Relaxed surfaces of ThW6Br14S20N2H8 (R-3)

Miller indices refer to the conventional cell with roughly a = 9.4 Å, c = 45.6 Å. A slab's termination, or an adsorbate's site, needn't be the most stable one. Unless it was free, the lattice is the bulk crystal's, which may come from another functional.

A (11-20) slab (42 Br, 24 H, 6 N, 60 S, 3 Th and 18 W atoms), relaxed in r2SCAN+rVV10 with the first 69 atoms held:
153
Lattice="15.9462 0 0 -5.6762 15.4701 0 0 0 31.5909" pbc="T T F"
S 8.038 1.176 12.523
Br 1.095 11.413 12.567
W 8.224 12.141 12.555
S 2.116 14.61 12.717
S 0.251 3.428 12.858
S 8.906 9.802 12.947
S 11.226 3.479 13.018
Br 4.562 1.966 13.214
Br 11.483 7.383 13.302
Br 1.625 0.352 13.532
Br 8.547 5.769 13.62
S 1.882 4.256 13.816
S -1.474 13.403 13.886
S 12.857 4.307 13.976
S 5.316 8.595 14.117
S 5.07 6.559 14.311
W -0.793 11.065 14.279
Br 6.337 11.792 14.267
Br 13.764 1.165 14.465
S -2.931 12.1 14.552
Br 10.473 0.519 14.742
W 10.778 5.181 14.755
H 6.003 2.58 14.905
S 0.183 8.887 14.927
Br 9.438 12.955 14.862
H 4.35 12.665 15.044
S -1.845 9.141 15.219
W 11.683 2.714 15.319
S 4.068 9.289 15.601
H 3.819 14.113 15.657
Th 0 0 15.795
N 6.474 2.376 15.795
H 7.437 2.729 15.795
S 9.53 3.497 15.795
Br -1.177 5.419 15.795
Br 11.447 10.051 15.795
S 0.74 11.973 15.795
H 2.833 12.741 15.795
N 3.796 13.094 15.795
H 6.451 1.357 15.934
S 6.202 6.181 15.99
W -1.413 12.756 16.272
S 12.115 6.329 16.372
H 5.92 2.805 16.547
Br 0.832 2.515 16.728
S 10.087 6.583 16.664
H 4.267 12.89 16.686
W -0.508 10.289 16.836
Br -0.203 14.951 16.848
S 13.201 3.37 17.039
Br -3.494 14.305 17.126
Br 3.933 3.678 17.324
W 11.063 4.406 17.312
S 5.2 8.911 17.28
S 4.954 6.875 17.474
S -2.587 11.163 17.615
S 11.744 2.067 17.704
S 8.388 11.214 17.775
Br 1.723 9.701 17.971
Br 8.645 15.118 18.059
Br -1.213 8.087 18.289
Br 5.708 13.504 18.377
S 1.364 5.668 18.643
S -0.956 11.991 18.573
S 10.019 12.042 18.733
S 8.154 0.86 18.874
W 2.046 3.329 19.036
Br 9.175 4.057 19.024
S 2.232 14.294 19.068
Br 2.978 3.146 7.225
S 8.154 11.182 8.256
Br -1.511 8.14 8.522
Br 6.466 14.299 8.519
S 1.404 5.695 9.111
S 9.872 12.036 9.121
S 8.386 0.884 9.353
H 1.858 9.716 9.389
W 2.086 3.344 9.516
S 2.546 14.307 9.545
Br 10.683 8.772 9.563
H 0.362 8.976 9.584
S -0.085 4.318 9.716
Br 12.188 5.186 9.899
W 7.845 12.911 10.019
H 8.321 4.625 10.053
H 9.856 5.321 10.119
H 8.471 6.313 10.132
Br 7.309 8.26 10.107
N 1.204 9.334 10.065
S 3.109 1.174 10.156
S 1.039 1.386 10.369
N 8.873 5.397 10.422
W 8.715 10.427 10.539
H 1.664 8.566 10.606
S 7.027 1.585 10.752
H 0.945 10.065 10.756
Br -4.067 13.163 10.81
Br 14.314 2.271 10.887
Th 12.991 7.66 10.866
S 3.625 4.262 11.008
S 6.573 11.279 11.082
S 3.49 13.9 11.323
W 1.428 5.026 11.49
H 8.839 5.379 11.465
S 9.243 14.102 11.538
Br -2.014 10.187 11.904
S 7.206 14.318 11.951
W 2.347 2.559 12.056
Br 2.656 7.244 12.057
Br -0.689 6.616 12.239
S 10.352 11.078 12.183
S -0.082 4.392 19.408
Br 10.959 8.854 19.352
Br 7.614 8.226 19.534
W 7.923 12.911 19.535
S 3.064 1.152 19.64
Br 12.284 5.283 19.687
S 1.027 1.368 20.052
H 1.431 10.091 20.126
W 8.842 10.445 20.101
S 6.78 1.571 20.268
S 3.697 4.191 20.509
S 6.645 11.208 20.583
Th -2.721 7.81 20.725
Br -4.044 13.199 20.704
Br 14.337 2.307 20.781
H 9.325 5.405 20.835
S 3.243 13.885 20.839
H 8.606 6.904 20.985
W 1.555 5.043 21.052
N 1.397 10.073 21.169
S 9.231 14.084 21.222
S 7.161 14.297 21.435
N 9.066 6.136 21.526
Br 2.961 7.21 21.483
H 1.799 9.157 21.459
H 0.414 10.149 21.472
H 1.949 10.845 21.538
W 2.425 2.559 21.572
Br -1.918 10.284 21.691
S 10.355 11.152 21.875
S 7.724 1.163 22.046
H 9.908 6.494 22.006
Br -0.413 6.698 22.027
W 8.184 12.126 22.075
H 8.412 5.754 22.202
S 1.884 14.586 22.238
S 0.398 3.434 22.47
S 8.866 9.775 22.48
Br 3.804 1.171 23.072
Br 11.781 7.33 23.069
S 2.116 4.288 23.335
Br 7.292 12.324 24.365

A (10-14) slab (28 Br, 16 H, 4 N, 40 S, 2 Th and 12 W atoms), relaxed in r2SCAN+rVV10 with the first 46 atoms held:
102
Lattice="9.5139 0 0 0 18.5687 0 0 0 31.6356" pbc="T T F"
S 7.835 10.101 12.821
W 3.717 15.152 13.025
S 1.484 10.3 13.093
S 4.757 13.059 13.133
Br 0.933 2.555 13.195
S 7.534 4.587 13.283
Br 7.985 13.329 13.739
Br 2.263 17.377 13.656
W 5.234 4.971 14.086
S 6.577 2.994 14.183
S 9.319 9.989 14.245
Br 5.81 7.469 14.292
S 5.625 15.938 14.376
S 2.848 5.476 14.495
H 4.896 9.574 14.515
H 4.757 11.261 14.453
S 3.513 3.585 14.988
Br 8.184 18.333 14.959
N 4.757 10.435 15.059
Br 4.757 1.011 15.161
Br 2.581 14.408 15.209
H 3.867 10.344 15.565
H 5.509 10.486 15.758
H 8.762 12.957 15.878
H 0.89 13.099 16.071
Br 2.176 9.036 16.426
Br 0 3.864 16.474
S 1.243 1.29 16.647
N 0 13.009 16.577
Br 6.087 5.111 16.677
H 9.375 13.87 17.121
S 1.909 17.967 17.141
H 0 12.182 17.183
S 8.646 7.505 17.259
Br 8.461 15.974 17.344
S 4.951 13.454 17.391
S 7.694 1.88 17.452
W 9.037 18.472 17.549
Br 6.285 10.115 17.897
Br 2.494 6.067 17.98
S 6.737 0.288 18.353
Br 3.824 2.319 18.441
S 0 10.384 18.502
S 3.273 13.143 18.543
W 1.04 8.291 18.611
S 6.436 13.342 18.815
H 0.531 3.326 8.18
N 0.287 3.128 9.145
H 8.789 3.332 9.306
H 0.505 2.145 9.371
Br 6.881 4.371 9.742
Br 4.751 17.458 9.73
H 0.82 3.761 9.783
Br 3.553 11.514 9.761
S 5.949 14.926 9.934
Br 1.242 0.055 9.962
S 6.667 13.025 10.512
S 3.882 2.658 10.572
S 0.192 8.607 10.699
S 2.914 15.513 10.76
W 4.27 13.563 10.925
Br 7.299 1.272 11.179
Br 1.519 5.27 11.216
Br 8.58 15.981 11.647
S 8.028 8.274 11.845
S 1.967 13.927 11.761
W 5.795 3.459 11.94
S 4.745 5.568 11.858
S 1.717 8.512 12.097
W 6.284 14.656 12.331
S 4.188 1.721 12.406
Th 9.511 18.555 12.449
S 5.345 16.852 12.527
W 3.242 3.923 12.621
W 1.515 0.952 19.015
S 8.926 6.591 19.109
S 0.569 3.154 19.23
Th 4.759 4.889 19.186
W 7.987 8.787 19.304
S 3.04 14.931 19.539
W 8.476 1.415 19.696
S 6.242 15.169 19.791
S 0.012 17.875 19.777
S 2.79 9.516 19.874
Br 5.691 7.463 19.988
Br 3.238 18.173 20.42
Br 6.972 3.602 20.457
W 0.487 9.88 20.71
S 1.843 7.93 20.876
S 4.565 14.837 20.937
S 0.875 2.216 21.064
S 7.604 10.418 21.123
Br 3.515 4.82 21.673
S 8.321 8.517 21.701
Br 7.39 0.504 21.894
H 3.937 1.114 21.852
Br 0.006 5.985 21.905
Br 1.204 11.929 21.874
H 5.481 1.543 22.33
H 4.252 2.729 22.265
N 4.47 1.746 22.491
H 4.226 1.548 23.456

A (0001) slab (14 Br, 8 H, 2 N, 20 S, 1 Th and 6 W atoms), relaxed in r2SCAN+rVV10 with the first 18 atoms held:
51
Lattice="9.5139 0 0 -4.7569 8.2393 0 0 0 31.4929" pbc="T T F"
Br -0.933 2.075 14.084
Br 3.427 6.394 14.084
Br -2.494 8.01 14.084
S 5.333 0.978 14.315
S 2.937 3.132 14.315
S 6 4.13 14.315
Br 0 5.493 14.97
Th 0 0 15.731
Br 4.757 2.746 16.493
S -1.243 4.11 17.148
S 1.82 5.108 17.148
S -0.576 7.261 17.148
Br 7.251 0.229 17.378
Br 1.33 1.845 17.378
Br 5.69 6.165 17.378
W 0.477 4.017 18.799
W -1.517 5.818 18.799
W 1.04 6.644 18.799
H 0 0 8.119
N 0 0 9.132
H 0.933 0.254 9.517
H 8.828 0.681 9.517
H 4.51 7.305 9.517
Br 2.752 0.108 10.719
Br 8.045 2.329 10.719
Br 3.475 5.802 10.719
S 4.757 2.746 10.86
S 5.682 0.048 12.481
S 1.957 3.295 12.481
S 6.632 4.897 12.481
W 3.739 1.579 12.638
W 6.277 2.448 12.638
W 4.255 4.212 12.638
S -1.917 3.378 18.978
S 2.79 4.89 18.978
S -0.873 8.211 18.978
S 0 5.493 20.58
Br 1.082 2.347 20.704
Br -3.265 6.129 20.704
Br 2.183 8.002 20.704
H 0.168 0.948 22.229
H -4.02 7.62 22.229
H 3.852 7.911 22.229
N 0 0 22.612
S 4.577 0.887 22.809
S 6.458 3.521 22.809
S 3.236 3.832 22.809
H 0 0 23.626
S 6.27 1.685 23.722
S 3.081 1.967 23.722
S 4.92 4.588 23.722

A (10-11) slab (28 Br, 16 H, 4 N, 40 S, 2 Th and 12 W atoms), relaxed in r2SCAN+rVV10 with the first 64 atoms held:
102
Lattice="9.5139 0 0 -4.7569 15.2201 0 0 0 34.5317" pbc="T T F"
Br 2.494 0.092 12.162
Th 0 13.733 12.685
S 5.625 10.546 13.228
Br 2.263 12.155 13.208
H -0.752 7.209 13.278
Br 2.581 8.806 13.31
S 8.938 0.083 13.391
H 0.89 7.252 13.514
W 1.04 1.818 13.701
Br 6.285 3.77 13.854
N 0 6.95 13.93
H 0 5.942 14.115
Br 5.69 0.508 14.429
W 7.997 1.967 14.513
S 0 3.749 14.517
H -0.139 7.487 14.795
Br -1.33 12.446 14.797
S 4.951 6.996 14.857
S 2.777 2.297 15.394
S 1.82 0.471 15.51
Br 4.757 13.48 15.524
S 3.273 6.213 15.758
Br -1.053 9.283 15.914
S 6.436 6.274 16.089
W 0.477 2.292 16.285
S 8.27 0.651 16.492
S 1.909 11.165 16.601
S 7.605 2.568 16.873
S 1.243 13.082 16.983
W -0.477 11.441 17.189
S 3.078 7.46 17.386
Br 1.053 4.45 17.56
S 6.241 7.521 17.717
Br 4.757 0.254 17.95
S -1.82 13.262 17.965
S -2.777 11.436 18.08
S 4.563 6.738 18.618
Br 1.33 1.287 18.677
H 0.139 6.246 18.68
S 0 9.985 18.957
W 1.517 11.766 18.961
Br 3.824 13.226 19.046
H 0 7.791 19.36
N 0 6.783 19.545
Br 3.228 9.963 19.62
W -1.04 11.915 19.773
H -0.89 6.481 19.96
S 0.576 13.651 20.083
S 3.889 3.187 20.246
Br 6.932 4.928 20.164
H 0.752 6.524 20.196
Br 7.251 1.579 20.266
Th 0 0 20.789
S 0.868 12.033 21.332
Br -2.494 13.642 21.312
H 4.005 8.696 21.382
Br -2.176 10.292 21.414
S 4.181 1.569 21.496
H 5.647 8.739 21.618
W 5.797 3.305 21.805
Br 1.528 5.257 21.958
N 4.757 8.437 22.034
H 4.757 7.429 22.219
Br 0.933 1.994 22.533
Br 3.547 8.771 7.004
S -2.843 9.567 8.479
S -3.54 11.527 8.792
W 4.282 9.879 9.079
Br 4.751 13.916 9.692
S 2.917 11.708 9.764
S 1.975 9.843 9.977
H 5.321 3.422 10.188
Br 1.213 14.903 10.458
H 5.329 1.839 10.758
S 4.746 8.412 10.832
W 6.282 10.222 10.825
Br -0.928 11.747 10.86
N 5.094 2.823 10.976
H 4.083 2.911 11.213
Br -1.495 8.402 11.452
W 3.717 10.391 11.642
H 5.623 3.124 11.821
S 5.344 12.139 11.924
S 8.644 1.702 12.117
Br 2.137 3.573 12.093
W 3.235 3.452 22.637
S 4.768 5.256 22.663
S 0.257 8.527 22.865
H 4.615 8.945 22.904
Br 3.565 13.994 22.926
S 7.544 3.824 23.485
S 6.59 1.953 23.667
S -1.342 7.479 23.676
Br 0.016 15.01 23.733
S 1.816 7.874 24.081
W 5.24 3.776 24.392
S 3.546 2.123 24.652
S 2.843 4.09 24.992
S -1.697 8.503 25.43
S 1.47 8.943 25.82
Br 5.967 5.005 26.404
S -0.125 7.919 26.628

A (11-23) slab (42 Br, 24 H, 6 N, 60 S, 3 Th and 18 W atoms), relaxed in r2SCAN+rVV10 with the first 91 atoms held:
153
Lattice="15.9462 0 0 2.8381 16.2323 0 0 0 32.1357" pbc="T T F"
S 4.954 11.976 12.147
S 6.202 13.612 12.244
S 8.906 6.197 12.344
Br 7.635 9.539 12.394
H 3.613 8.092 12.563
W 15.154 4.425 12.819
Br 14.733 10.683 12.824
S 0.74 2.659 12.895
Br 8.547 15.892 13.011
Br 10.926 9.475 13.094
Br 13.94 6.842 13.202
H 4.267 1.439 13.277
W 14.533 1.867 13.356
S 5.07 14.908 13.376
Br 6.337 4.089 13.464
H 3.082 6.863 13.544
N 3.636 7.728 13.524
H 2.833 2.293 13.57
S 13.015 3.692 13.599
S 10.363 6.161 13.806
H 4.598 7.56 13.835
N 3.796 2.124 13.881
H 4.35 2.99 13.861
Br 1.095 5.764 13.941
W 8.845 7.986 14.049
S 5.2 11.177 14.029
H 3.165 8.414 14.128
Br 9.438 3.011 14.203
Br 12.452 0.378 14.311
Br 17.67 10.193 14.394
S 6.692 7.194 14.51
W 8.224 5.428 14.586
Br 11.483 15.403 14.581
H 3.819 1.761 14.842
Br 15.743 0.314 15.011
S 14.472 3.656 15.062
S 16.129 13.257 15.129
S 4.068 12.473 15.161
S 14.101 12.879 15.213
S 5.316 14.109 15.259
W 15.438 10.911 15.453
Br 11.447 11.939 15.739
S 8.388 9.644 15.818
S 13.359 9.809 15.849
Th 10.27 0.992 15.969
S 10.019 8.408 16.09
S 14.99 8.573 16.121
Br 11.931 6.278 16.2
W 7.94 7.306 16.486
S 2.116 4.108 16.68
S 9.277 5.338 16.726
S 7.249 4.96 16.81
S 3.364 5.744 16.777
Br 4.797 1.671 16.928
S 8.906 14.561 16.877
H 0.775 0.224 17.097
Br 11.895 2.815 17.357
S 16.686 11.023 17.429
W 15.154 12.79 17.353
Br 5.708 8.024 17.544
Br 8.088 1.607 17.628
Br 13.94 15.206 17.736
H 4.267 9.803 17.811
S 2.232 7.04 17.91
W 14.533 10.231 17.89
Br 6.337 12.453 17.997
H 2.833 10.657 18.104
S 13.015 12.056 18.133
H 3.082 15.227 18.077
N 3.636 16.093 18.058
S 10.363 14.526 18.34
N 3.796 10.489 18.414
H 4.35 11.354 18.395
H 4.598 15.925 18.368
Br 17.041 14.128 18.475
W 6.007 0.118 18.583
S 2.362 3.309 18.563
H 0.327 0.546 18.661
Br 9.438 11.375 18.736
Br 12.452 8.742 18.845
Br 14.832 2.325 18.928
S 6.692 15.558 19.044
Br 8.645 7.535 19.115
W 8.224 13.792 19.12
H 3.819 10.125 19.376
Br 15.743 8.678 19.545
S 14.472 12.02 19.595
S 1.23 4.605 19.695
S 11.263 5.011 19.747
S 13.291 5.389 19.663
S 2.478 6.241 19.792
S 11.667 14.2 7.702
Br 9.152 1.506 7.839
H 8.356 8.581 8.828
Br 8.974 12.185 8.777
Br 0.903 1.802 9.042
H 9.169 10.016 9.172
S 13.176 14.113 9.162
H 9.882 8.494 9.514
N 8.999 9.03 9.473
Br 12.128 10.886 9.511
W 11.673 15.933 9.481
Br 15.341 8.406 9.702
Br 11.602 7.029 9.857
W 10.986 13.381 9.929
S 9.489 15.224 9.881
H 8.577 9.068 10.423
S 14.104 4.482 10.625
S 16.167 4.896 10.611
W 15.454 2.542 10.93
Br 11.482 3.525 11.107
S 8.352 1.334 11.276
S 13.386 1.415 11.254
Th 13.169 8.834 11.295
S 10.033 0.104 11.497
Br 14.763 14.188 11.529
S 15.04 0.183 11.609
W 10.752 15.214 11.888
S 12.054 13.202 12.077
S 10.007 12.857 12.157
W 12.594 3.021 19.997
S 5.49 1.797 20.335
S 10.475 1.899 20.409
Br 8.557 4.025 20.37
S 12.162 0.68 20.65
Th 10.205 9.4 20.636
S 7.149 0.572 20.687
Br 11.921 14.711 20.831
W 7.923 15.669 21.009
S 7.228 13.309 21.331
S 9.284 13.735 21.309
S 2.524 12.028 21.36
H 14.836 9.244 21.496
S 2.952 15.236 21.504
W 12.344 4.888 21.913
S 13.854 3.056 22.005
S 3.862 13.45 22.027
Br 11.763 11.21 22.083
Br 8.027 9.821 22.226
S 15.983 13.965 22.171
W 11.676 2.343 22.415
Br 11.221 7.347 22.399
H 13.543 9.833 22.413
N 14.426 9.296 22.451
S 10.16 4.155 22.708
S 16.908 12.205 22.71
H 14.253 8.314 22.759
S 17.342 15.384 22.837
Br 3.637 0.151 22.871
Br 14.383 6.1 23.011
H 15.083 9.76 23.072
Br 11.448 0.554 24.104
S 11.682 4.107 24.16

A (2-1-13) slab (42 Br, 24 H, 6 N, 60 S, 3 Th and 18 W atoms), relaxed in r2SCAN+rVV10 with the first 105 atoms held:
153
Lattice="15.9462 0 0 2.8381 16.2323 0 0 0 33.8448" pbc="T T F"
Br 5.473 9.537 12.344
W 13.901 15.466 12.326
Th 15.946 8.364 12.389
W 2.046 1.262 12.451
Br 14.285 3.079 12.62
Br 2.182 10.089 12.779
S 8.038 4.927 12.914
Br 11.385 11.571 12.887
W 13.616 12.849 12.863
Br 6.771 15.823 12.96
Br 1.625 6.207 13.158
S 6.906 3.271 13.382
S 16.039 15.72 13.367
H 9.495 8.889 13.648
S 0.993 3.006 13.694
S 12.368 14.566 13.848
S 15.695 12.58 14.003
S 3.021 2.87 14.057
S 4.72 12.464 14.124
H 8.758 15.556 14.098
S 11.744 0.693 14.195
H 9.943 10.376 14.233
Br 3.67 15.854 14.267
N 9.472 9.496 14.477
W 4.263 10.077 14.548
H 10.275 14.932 14.524
S 7.792 6.068 14.612
S 8.154 2.296 14.7
H 8.51 9.665 14.788
W 14.521 14.52 14.763
N 9.313 15.1 14.834
Br 15.115 8.743 15.045
S 4.202 7.671 15.116
H 8.841 14.22 15.079
H 10.026 9.04 15.213
S 14.064 12.133 15.187
S 12.925 5.494 15.255
S 3.089 12.017 15.308
S 6.416 10.031 15.463
S 14.954 5.359 15.617
H 9.29 15.707 15.663
S 9.04 5.094 15.929
S 2.745 8.877 15.944
Br 14.321 2.157 16.153
S 7.908 3.437 16.397
Br 12.013 8.773 16.351
W 5.168 11.747 16.448
Br 7.4 13.026 16.424
Br 16.602 14.508 16.532
Br 1.661 5.286 16.692
Th 0 0 16.922
Br 5.473 1.173 16.877
W 13.901 7.102 16.86
W 4.884 9.13 16.985
Br 13.311 15.059 16.968
Br 17.123 10.947 17.153
Br 2.182 1.725 17.313
Br 11.385 3.206 17.421
W 13.616 4.485 17.397
S 10.877 12.795 17.448
Br 6.771 7.459 17.494
Br 4.463 14.075 17.691
S 16.039 7.355 17.9
S 9.744 11.139 17.916
H 9.495 0.525 18.182
S 3.831 10.874 18.228
S 12.368 6.202 18.382
S 15.695 4.216 18.536
H 8.758 7.192 18.632
S 5.859 10.738 18.59
S 4.72 4.099 18.658
S 14.582 8.561 18.729
H 9.943 2.012 18.766
Br 3.67 7.49 18.8
N 9.472 1.132 19.011
W 4.263 1.712 19.082
H 10.275 6.568 19.057
S 10.63 13.936 19.145
S 10.993 10.164 19.233
H 8.51 1.3 19.321
W 14.521 6.156 19.297
N 9.313 6.736 19.367
Br 15.115 0.378 19.578
H 8.841 5.856 19.612
S 7.04 15.539 19.65
H 10.026 0.676 19.747
S 14.064 3.769 19.721
S 3.089 3.652 19.842
S 15.763 13.362 19.788
S 6.416 1.666 19.997
H 9.29 7.343 20.197
S 17.792 13.227 20.151
S 2.745 0.513 20.478
S 11.878 12.962 20.463
Br 17.159 10.026 20.687
Br 12.013 0.409 20.885
S 10.746 11.306 20.93
W 5.168 3.383 20.981
Br 7.4 4.662 20.958
Br 16.602 6.143 21.066
Br 4.499 13.154 21.225
W 16.739 14.97 21.394
W 4.884 0.766 21.518
Br 13.311 6.695 21.501
Th 2.838 7.868 21.456
Br 1.209 1.735 7.619
H 4.4 7.863 9.222
S 1.889 4.602 9.576
Br 16.62 8.162 9.653
H 2.875 7.932 9.931
W 1.413 2.212 10.028
N 3.891 7.798 10.098
H 4.057 6.869 10.543
S 4.219 16.024 10.571
S 16.148 4.14 10.749
S 12.892 13.862 10.72
H 4.242 8.512 10.766
S 3.584 2.15 10.874
S 14.966 13.77 11.052
Br 10.003 1.143 11.19
S 15.823 0.996 11.373
Br 14.327 10.59 11.524
Br 4.598 5.157 11.834
W 2.328 3.882 11.902
Br 13.75 6.785 11.974
Br 17.599 13.668 12.078
Br 1.184 2.565 21.766
Br 5.033 9.448 21.875
W 16.455 12.352 21.943
Br 14.187 11.072 22.013
S 10.922 4.066 22.138
Br 4.461 5.644 22.32
S 9.558 2.541 22.483
S 2.954 15.244 22.482
Br 8.823 15.099 22.635
S 3.823 2.462 22.795
S 15.192 14.084 22.965
S 5.898 2.372 23.125
H 14.533 7.714 23.097
S 2.633 12.1 23.101
S 14.551 0.216 23.273
H 14.719 9.359 23.309
S 10.572 1.34 23.834
N 14.883 8.432 23.76
W 17.36 14.026 23.82
S 10.775 5.159 23.89
H 15.9 8.298 23.927
Br 2.157 8.07 24.19
S 16.891 11.635 24.272
H 14.373 8.373 24.636
S 11.735 3.967 25.265
S 10.391 2.43 25.575
Br 17.503 14.515 26.231

A (10-14) slab (42 Br, 24 H, 6 N, 60 S, 3 Th and 18 W atoms), relaxed in r2SCAN+rVV10 with the first 65 atoms held:
153
Lattice="9.5139 0 0 0 18.5687 0 0 0 38.2782" pbc="T T F"
S 3.513 3.585 14.988
Br 8.184 18.333 14.959
N 4.757 10.435 15.059
Br 4.757 1.011 15.161
Br 2.581 14.408 15.209
H 3.867 10.344 15.565
H 5.509 10.486 15.758
H 8.762 12.957 15.878
H 0.89 13.099 16.071
Br 2.176 9.036 16.426
Br 0 3.864 16.474
S 1.243 1.29 16.647
N 0 13.009 16.577
Br 6.087 5.111 16.677
H 9.375 13.87 17.121
S 1.909 17.967 17.141
H 0 12.182 17.183
S 8.646 7.505 17.259
Br 8.461 15.974 17.344
S 4.951 13.454 17.391
S 7.694 1.88 17.452
W 9.037 18.472 17.549
Br 6.285 10.115 17.897
Br 2.494 6.067 17.98
S 6.737 0.288 18.353
Br 3.824 2.319 18.441
S 0 10.384 18.502
S 3.273 13.143 18.543
W 1.04 8.291 18.611
S 6.436 13.342 18.815
W 1.517 0.969 19.002
Th 4.757 4.875 19.139
S 8.938 6.595 19.09
S 0.576 3.154 19.189
W 7.997 8.78 19.276
S 3.078 14.976 19.464
W 8.474 1.458 19.667
S 6.241 15.175 19.735
Br 5.69 7.43 19.837
S 0 17.933 19.776
S 2.777 9.461 19.925
Br 7.02 3.682 20.298
Br 3.228 18.203 20.382
W 0.477 9.846 20.729
S 1.82 7.869 20.826
Br 1.053 12.344 20.934
S 4.563 14.863 20.887
S 0.868 2.244 21.019
S 7.605 10.351 21.138
H 0 16.135 21.095
H 0.139 14.448 21.158
Br 3.427 4.638 21.601
S 8.27 8.46 21.631
N 0 15.309 21.702
Br 0 5.885 21.804
Br 7.338 0.714 21.852
H 8.624 15.218 22.207
H 0.752 15.36 22.401
H 4.005 17.832 22.52
H 5.647 17.974 22.714
Br 4.757 8.738 23.117
Br 6.932 13.91 23.069
N 4.757 17.883 23.219
S 6 6.164 23.29
Br 1.33 9.985 23.32
H 0.511 3.421 8.283
N 0.218 3.208 9.232
H 8.712 3.401 9.338
H 0.432 2.223 9.45
Br 6.743 4.408 9.642
Br 4.636 17.377 9.598
Br 3.461 11.488 9.656
S 5.85 14.848 9.846
Br 1.174 0.083 9.928
H 0.717 3.838 9.901
S 6.583 12.966 10.463
S 3.775 2.718 10.561
S 0.316 8.837 10.725
S 2.804 15.435 10.688
W 4.184 13.501 10.873
Br 7.215 1.304 11.098
Br 1.431 5.368 11.306
Br 8.468 15.998 11.507
S 1.882 13.859 11.726
S 4.664 5.631 11.842
S 8.153 8.42 11.848
W 5.722 3.523 11.87
S 1.836 8.776 12.123
W 6.198 14.638 12.247
S 4.136 1.777 12.383
S 5.23 16.829 12.377
Th 9.406 18.542 12.391
W 3.185 3.976 12.631
S 7.879 10.225 12.84
W 3.633 15.119 12.947
Br 0.866 2.529 13.124
S 1.56 10.547 13.149
S 4.699 13.013 13.084
S 7.51 4.67 13.16
Br 2.16 17.337 13.577
Br 7.954 13.445 13.718
W 5.214 5.017 14.047
S 6.595 3.044 14.063
S 5.562 15.975 14.245
Br 5.857 7.506 14.305
S 9.371 10.138 14.272
S 2.833 5.513 14.531
H 4.897 9.569 14.514
H 4.755 11.262 14.456
S 6.681 4.236 23.747
H 4.617 0.18 23.764
H 4.759 17.056 23.822
Br 3.657 2.244 23.973
S 3.952 12.343 24.033
S 0.143 18.18 24.006
W 4.3 4.732 24.231
S 2.919 6.705 24.215
Br 1.56 14.873 24.56
Br 7.353 10.981 24.701
S 2.003 5.079 25.119
S 7.954 17.771 25.129
Br 8.648 7.22 25.154
S 4.815 15.304 25.194
W 5.881 13.199 25.331
S 1.635 18.092 25.439
W 6.329 5.774 25.647
S 5.378 7.972 25.895
Th 0.108 9.776 25.887
S 4.284 11.489 25.902
W 3.315 13.68 26.032
S 7.678 0.973 26.155
S 1.361 1.33 26.43
S 4.85 4.118 26.436
W 3.792 6.226 26.408
S 7.632 14.459 26.552
Br 1.046 12.319 26.771
Br 8.083 4.381 26.972
Br 2.299 8.445 27.18
W 5.33 14.817 27.405
S 9.198 0.912 27.554
S 6.709 12.883 27.59
S 5.739 7.032 27.718
S 2.931 15.351 27.815
Br 8.34 9.666 28.35
H 8.797 5.911 28.377
S 3.663 13.469 28.433
Br 2.771 5.341 28.636
Br 6.053 16.83 28.622
Br 4.878 10.941 28.68
H 9.082 7.526 28.828
H 0.802 6.349 28.94
N 9.296 6.541 29.046
H 9.003 6.329 29.995
